Relaxed structures: Ti4GeN3

The amount of C in Ti4GeN3 was varied, by putting it in place of one N atom (site 1 of 2) in cells of 48 and 16 atoms. In each cell the atoms and the lattice relaxed.

Ti4GeN3 (P63/mmc), relaxed in PBEsol:
{"group": "P6_3/mmc", "cell": {"a": 2.985, "c": 22.564}, "sites": [["Ge", "2c", "1/3", "2/3", 0.25], ["N", "2a", 0, 0, 0], ["N", "4f", "1/3", "2/3", 0.6078], ["Ti", "4e", 0, 0, 0.1577], ["Ti", "4f", "1/3", "2/3", 0.0548]]}

Ti4GeN3 (P63/mmc), relaxed in r2SCAN+SOC:
{"group": "P6_3/mmc", "cell": {"a": 3.008, "c": 22.664}, "sites": [["Ge", "2c", "1/3", "2/3", 0.25], ["N", "2a", 0, 0, 0], ["N", "4f", "1/3", "2/3", 0.6078], ["Ti", "4e", 0, 0, 0.1581], ["Ti", "4f", "1/3", "2/3", 0.0549]]}

Ti4GeN3 (P63/mmc), relaxed in HSE06:
{"group": "P6_3/mmc", "cell": {"a": 2.989, "c": 22.59}, "sites": [["Ge", "2c", "1/3", "2/3", 0.25], ["N", "2a", 0, 0, 0], ["N", "4f", "1/3", "2/3", 0.6073], ["Ti", "4e", 0, 0, 0.1576], ["Ti", "4f", "1/3", "2/3", 0.0552]]}

C substituting for N (site 1 of 2) in Ti4GeN3 (P63/mmc), 5.56% C, relaxed in r2SCAN:
{"group": "P-31m", "cell": {"a": 5.211, "c": 22.702}, "sites": [["C", "1a", 0, 0, 0], ["Ge", "6k", 0, 0.3348, 0.2503], ["N", "1b", 0, 0, 0.5], ["N", "2c", "1/3", "2/3", 0], ["N", "2d", "1/3", "2/3", 0.5], ["N", "6k", 0, 0.3333, 0.8917], ["N", "6k", 0, 0.3333, 0.6076], ["Ti", "2e", 0, 0, 0.1593], ["Ti", "2e", 0, 0, 0.342], ["Ti", "4h", "1/3", "2/3", 0.1584], ["Ti", "4h", "1/3", "2/3", 0.3424], ["Ti", "6k", 0, 0.3299, 0.0547], ["Ti", "6k", 0, 0.333, 0.4452]]}

C substituting for N (site 1 of 2) in Ti4GeN3 (P63/mmc), 5.56% C, relaxed in PBEsol:
{"group": "P-31m", "cell": {"a": 5.171, "c": 22.602}, "sites": [["C", "1a", 0, 0, 0], ["Ge", "6k", 0, 0.3344, 0.2503], ["N", "1b", 0, 0, 0.5], ["N", "2c", "1/3", "2/3", 0], ["N", "2d", "1/3", "2/3", 0.5], ["N", "6k", 0, 0.3331, 0.8918], ["N", "6k", 0, 0.3333, 0.6076], ["Ti", "2e", 0, 0, 0.1587], ["Ti", "2e", 0, 0, 0.3426], ["Ti", "4h", "1/3", "2/3", 0.1581], ["Ti", "4h", "1/3", "2/3", 0.3428], ["Ti", "6k", 0, 0.3311, 0.0547], ["Ti", "6k", 0, 0.3331, 0.4453]]}

C substituting for N (site 1 of 2) in Ti4GeN3 (P63/mmc), 5.56% C, relaxed in HSE06:
{"group": "P-31m", "cell": {"a": 5.178, "c": 22.628}, "sites": [["C", "1a", 0, 0, 0], ["Ge", "6k", 0, 0.3352, 0.2503], ["N", "1b", 0, 0, 0.5], ["N", "2c", "1/3", "2/3", 0], ["N", "2d", "1/3", "2/3", 0.5], ["N", "6k", 0, 0.3333, 0.8922], ["N", "6k", 0, 0.3334, 0.6072], ["Ti", "2e", 0, 0, 0.1592], ["Ti", "2e", 0, 0, 0.3424], ["Ti", "4h", "1/3", "2/3", 0.158], ["Ti", "4h", "1/3", "2/3", 0.3429], ["Ti", "6k", 0, 0.3289, 0.0547], ["Ti", "6k", 0, 0.3326, 0.4451]]}

C substituting for N (site 1 of 2) in Ti4GeN3 (P63/mmc), 16.7% C, relaxed in r2SCAN:
16
Lattice="3.012 0 0 -1.506 2.6085 0 0 0 22.7456" pbc="T T T"
C 0 0 0
Ti 0 1.739 1.243
N 1.506 0.869 2.494
Ti 0 0 3.645
Ge 0 1.739 5.712
Ti 0 0 7.794
N 1.506 0.869 8.932
Ti 0 1.739 10.13
N 0 0 11.373
Ti 1.506 0.869 12.615
N 0 1.739 13.814
Ti 0 0 14.951
Ge 1.506 0.869 17.034
Ti 0 0 19.101
N 0 1.739 20.251
Ti 1.506 0.869 21.503

C substituting for N (site 1 of 2) in Ti4GeN3 (P63/mmc), 16.7% C, relaxed in PBEsol:
16
Lattice="2.9887 0 0 -1.4943 2.5883 0 0 0 22.6455" pbc="T T T"
C 0 0 0
Ti 0 1.726 1.24
N 1.494 0.863 2.479
Ti 0 0 3.621
Ge 0 1.726 5.686
Ti 0 0 7.769
N 1.494 0.863 8.892
Ti 0 1.726 10.089
N 0 0 11.323
Ti 1.494 0.863 12.557
N 0 1.726 13.753
Ti 0 0 14.876
Ge 1.494 0.863 16.959
Ti 0 0 19.025
N 0 1.726 20.166
Ti 1.494 0.863 21.406

C substituting for N (site 1 of 2) in Ti4GeN3 (P63/mmc), 16.7% C, relaxed in r2SCAN+SOC:
16
Lattice="3.0122 0 0 -1.5061 2.6086 0 0 0 22.7475" pbc="T T T"
C 0 0 0
Ti 0 1.739 1.243
N 1.506 0.87 2.494
Ti 0 0 3.645
Ge 0 1.739 5.712
Ti 0 0 7.795
N 1.506 0.87 8.933
Ti 0 1.739 10.13
N 0 0 11.374
Ti 1.506 0.87 12.617
N 0 1.739 13.815
Ti 0 0 14.953
Ge 1.506 0.87 17.036
Ti 0 0 19.102
N 0 1.739 20.253
Ti 1.506 0.87 21.505

C substituting for N (site 1 of 2) in Ti4GeN3 (P63/mmc), 16.7% C, relaxed in HSE06:
16
Lattice="2.9914 0 0 -1.4957 2.5906 0 0 0 22.6876" pbc="T T T"
C 0 0 0
Ti 0 1.727 1.242
N 1.496 0.864 2.475
Ti 0 0 3.632
Ge 0 1.727 5.7
Ti 0 0 7.785
N 1.496 0.864 8.921
Ti 0 1.727 10.098
N 0 0 11.344
Ti 1.496 0.864 12.589
N 0 1.727 13.767
Ti 0 0 14.903
Ge 1.496 0.864 16.988
Ti 0 0 19.056
N 0 1.727 20.212
Ti 1.496 0.864 21.445
